Relaxed point defects in SrIn2S4 (Fddd)

Each is one defect in a periodic cell, named by the atoms that it adds and removes. Nearby atoms may have rearranged, and its site needn't be the most stable one. Unless it was free, the lattice is the bulk crystal's, which may come from another functional.

Cd in place of one In atom (CdIn15S32Sr8, charge -1), relaxed in r2SCAN+rVV10:
56
Lattice="10.4502 0 6.5325 -10.4502 0 6.5325 0 -10.5492 6.5325" pbc="T T T"
In -0.019 -0.216 1.668
S 3.382 -0.013 3.226
S -0.032 -1.999 3.31
In -0.007 -6.392 4.432
Sr -2.592 -2.591 4.917
Sr 2.517 -2.6 4.918
S 5.214 -1.861 6.295
S -5.213 -1.976 6.447
S -3.355 -5.278 6.547
S -0.04 -3.311 6.451
S -8.596 -0.012 6.548
S 8.59 -0.009 6.509
S 3.367 -5.273 6.55
S 1.923 -0.053 6.565
S -1.932 -0.032 6.595
S -0.029 -7.103 6.738
In -5.233 -4.144 7.717
In -0.005 -1.093 7.688
In -5.169 -0.255 8.149
Sr -2.648 -7.916 8.176
Sr 2.579 -7.929 8.182
In -0.013 -5.023 8.153
In 5.238 -5.032 8.179
In 5.209 -1.135 8.604
S -0.036 -8.681 9.522
S 5.26 -7.132 9.556
S -5.261 -7.25 9.711
S -3.361 -10.548 9.771
S -8.574 -5.267 9.801
S -1.856 -5.275 9.816
S 1.855 -5.28 9.782
S 8.571 -5.274 9.766
S 3.361 -0.009 9.836
S 5.256 -3.307 9.879
S -5.262 -3.427 10.031
S 0.03 -1.842 10.012
In -5.215 -9.417 10.992
In -5.253 -5.526 11.41
Sr -2.598 -2.636 11.416
Sr 2.663 -2.638 11.422
In 5.189 -10.306 11.453
In 0.012 -5.557 11.457
Cd 0.005 -9.41 11.873
In 5.238 -6.416 11.869
S 0.027 -3.42 12.8
S -3.381 -5.276 13.036
S 3.361 -5.277 13.036
S 5.201 -8.58 13.148
S 0.036 -7.184 13.214
S -5.205 -8.702 13.304
Sr -2.51 -7.942 14.648
Sr 2.58 -7.957 14.657
In 0.003 -4.169 15.101
S 0.029 -8.583 16.261
S -3.371 -10.543 16.382
In 0.013 -10.313 17.953

Cd in place of one In atom (CdIn15S32Sr8, charge +1), loosely relaxed in r2SCAN+rVV10:
56
Lattice="10.4502 0 6.5325 -10.4502 0 6.5325 0 -10.5492 6.5325" pbc="T T T"
In -0.084 -0.208 1.626
S -0.034 -1.936 3.338
S -3.321 -0.054 3.328
S 3.382 -0.07 3.311
In -0.015 -6.357 4.445
Sr -2.714 -2.795 4.78
Sr 2.564 -2.717 4.995
S 5.285 -1.898 6.331
S -5.205 -1.999 6.44
S -3.415 -5.3 6.524
S 3.322 -5.293 6.509
S -0.239 -2.972 6.536
S 8.55 -0.008 6.493
S -8.617 -0.056 6.572
S 2.21 -0.094 6.717
S -0.104 -6.923 6.766
In -5.272 -4.165 7.726
In 0.091 -0.748 7.748
Sr 2.53 -7.865 8.022
In -5.25 -0.281 8.139
Sr -2.692 -7.919 8.158
In 5.156 -5.042 8.171
In -0.129 -4.811 8.159
In 5.231 -1.152 8.646
S 0.015 -8.637 9.48
S 5.09 -7.131 9.583
S -5.234 -7.286 9.74
S -8.591 -5.252 9.802
S -1.968 -5.315 9.793
S 1.731 -5.305 9.767
S 8.572 -5.235 9.756
S -3.369 -0.038 9.759
S 5.138 -3.346 9.882
S 3.381 -0.029 9.889
S -5.271 -3.448 10.041
S -0.017 -1.75 9.973
In -5.186 -9.442 11.032
Cd 1.091 -9.83 11.262
In -0.127 -5.865 11.351
In -5.231 -5.545 11.414
Sr -2.598 -2.698 11.419
Sr 2.594 -2.699 11.436
In 5.276 -10.363 11.474
In 5.151 -6.442 11.897
S -0.018 -3.728 12.745
S -1.24 -9.415 12.911
S 5.217 -8.617 13.147
S -3.413 -5.32 13.09
S 3.289 -5.331 13.092
S -0.131 -7.656 13.19
S -5.195 -8.724 13.339
Sr 2.678 -7.974 14.792
Sr -2.703 -7.807 14.93
In 0.021 -4.098 15.127
S 0.019 -8.554 16.303
In 0.003 -10.288 17.984

Cd in place of one In atom (CdIn15S32Sr8, charge +3), loosely relaxed in r2SCAN+rVV10:
56
Lattice="10.4502 0 6.5325 -10.4502 0 6.5325 0 -10.5492 6.5325" pbc="T T T"
S -0.468 -2.015 2.763
In -0.038 -6.387 4.557
Sr -2.72 -2.599 4.88
Sr 2.616 -2.63 4.97
S -0.069 -3.178 6.286
S 5.234 -1.778 6.286
S -5.216 -1.904 6.444
S -3.405 -5.209 6.517
S 3.364 -5.168 6.555
S -0.081 -7.127 6.843
S 9.241 -2.006 7.401
In -5.283 -4.079 7.689
In -0.055 -1.137 7.748
In -0.018 -4.897 7.988
Sr 2.662 -7.71 8.085
In -5.26 -0.193 8.14
In 5.286 -4.968 8.155
Sr -2.76 -7.72 8.266
In 5.231 -1.119 8.604
Cd 0.871 -10.544 8.747
S 5.196 -7.059 9.558
S -3.383 -10.471 9.733
S -5.295 -7.195 9.731
S -1.882 -5.136 9.672
S 1.825 -5.117 9.676
S 3.314 -10.513 9.802
S -0.109 -8.457 9.822
S 8.553 -5.315 9.807
S -8.602 -5.253 9.901
S 5.228 -3.262 9.865
S -5.328 -3.4 10.006
S 0.01 -1.789 10.095
In -5.213 -9.352 11.002
In -0.02 -5.969 11.037
Sr -2.735 -2.69 11.231
In -5.266 -5.487 11.421
Sr 2.746 -2.668 11.434
In 5.184 -10.222 11.474
In 5.19 -6.362 11.868
In -0.075 -9.355 12.07
S 0.051 -3.356 12.934
S -3.36 -5.246 13.003
S 3.287 -5.23 13.043
S 1.826 -10.505 13.115
S -8.433 -10.444 13.097
S -1.938 -10.506 13.156
S 5.23 -8.52 13.164
S 0.004 -7.014 13.221
S -5.199 -8.642 13.308
Sr 2.666 -7.836 14.696
Sr -2.659 -7.905 14.769
In 0.012 -4.868 14.862
S 0.007 -8.47 16.192
S -3.433 -10.513 16.376
S 3.323 -10.483 16.36
In 0.862 -10.215 17.557

Cd in place of one In atom (CdIn15S32Sr8, atomic moments summing to 0.7 μB), loosely relaxed in r2SCAN+rVV10:
56
Lattice="10.4502 0 6.5325 -10.4502 0 6.5325 0 -10.5492 6.5325" pbc="T T T"
In 0.012 -0.219 1.656
S 3.378 -0.021 3.221
S -0.021 -1.97 3.333
In -0.004 -6.412 4.436
Sr -2.592 -2.625 4.9
Sr 2.546 -2.638 4.896
S 5.205 -1.854 6.287
S -0.028 -3.332 6.435
S -5.182 -1.97 6.439
S -3.347 -5.288 6.549
S 3.369 -5.282 6.535
S -8.58 -0.002 6.528
S 8.599 -0.008 6.521
S 1.893 -0.063 6.552
S -1.895 -0.008 6.61
S -0.032 -7.119 6.759
In -5.223 -4.142 7.71
In -0.005 -1.15 7.698
In -5.171 -0.255 8.148
Sr -2.656 -7.926 8.179
Sr 2.623 -7.92 8.156
In -0.006 -5.028 8.159
In 5.227 -5.027 8.177
In 5.238 -1.151 8.601
S 0.037 -8.672 9.52
S 5.259 -7.127 9.558
S -5.261 -7.24 9.697
S -3.356 -10.545 9.79
S -8.58 -5.279 9.799
S -1.845 -5.292 9.824
S 1.863 -5.271 9.784
S 8.577 -5.27 9.779
S 3.356 -0.016 9.778
S 5.262 -3.31 9.882
S -5.249 -3.43 10.023
S 0.021 -1.856 10.025
In -5.232 -9.404 10.968
In 5.197 -10.302 11.441
In -5.235 -5.527 11.407
Sr -2.609 -2.643 11.425
Sr 2.678 -2.638 11.419
In 0.029 -5.52 11.465
Cd -0.031 -9.378 11.88
In 5.238 -6.422 11.875
S 0.035 -3.4 12.819
S -3.377 -5.268 13.049
S 3.363 -5.272 13.036
S 5.184 -8.589 13.15
S -0.001 -7.179 13.207
S -5.192 -8.711 13.287
Sr -2.54 -7.911 14.681
Sr 2.584 -7.914 14.66
In 0.001 -4.139 15.126
S 0.035 -8.589 16.248
S -3.366 -10.54 16.375
In 0.006 -10.319 17.947

Cd in place of one In atom (CdIn15S32Sr8, charge +2, atomic moments summing to 0.7 μB), loosely relaxed in r2SCAN+rVV10:
56
Lattice="10.4502 0 6.5325 -10.4502 0 6.5325 0 -10.5492 6.5325" pbc="T T T"
Cd 0.537 -0.02 1.882
S -0.439 -2.102 2.939
S 3.313 -0.001 3.242
In 0 -6.342 4.493
Sr -2.702 -2.657 4.92
Sr 2.639 -2.627 4.969
S -0.033 -3.254 6.31
S 5.269 -1.789 6.288
S -5.209 -1.937 6.448
S -3.354 -5.238 6.545
S 3.372 -5.215 6.55
S -0.052 -7.136 6.77
In -5.238 -4.106 7.71
In -0.031 -1.133 7.651
In 0.016 -4.969 8.039
S 8.634 -1.52 8.08
Sr 2.625 -7.798 8.178
In 5.271 -5.012 8.169
In -5.23 -0.239 8.165
Sr -2.706 -7.724 8.31
In 5.23 -1.152 8.612
S 5.232 -7.099 9.568
S -0.072 -8.538 9.667
S -5.306 -7.195 9.729
S 1.865 -5.205 9.691
S -1.851 -5.147 9.711
S -3.436 -10.45 9.782
S 8.535 -5.335 9.781
S -8.63 -5.152 9.806
S 5.231 -3.288 9.872
S -5.261 -3.398 10.024
S 0.047 -1.801 9.993
In -5.3 -9.325 11.036
In 0.013 -5.508 11.311
Sr -2.62 -2.678 11.337
In 5.164 -10.237 11.436
In -5.244 -5.482 11.424
Sr 2.721 -2.751 11.442
In 5.258 -6.407 11.881
In -0.035 -9.299 11.953
S 0.037 -3.422 12.736
S -8.41 -10.544 13.04
S 1.848 -10.497 13.042
S -3.359 -5.264 13.025
S 3.362 -5.27 13.037
S -1.899 -10.504 13.058
S 5.278 -8.563 13.169
S 0.004 -7.071 13.177
S -5.214 -8.666 13.344
Sr 2.64 -7.81 14.628
Sr -2.599 -7.93 14.723
In -0.076 -4.564 14.857
S 0.055 -8.466 16.18
S 3.326 -10.483 16.31
S -3.394 -10.525 16.384
In 0.895 -10.251 17.494
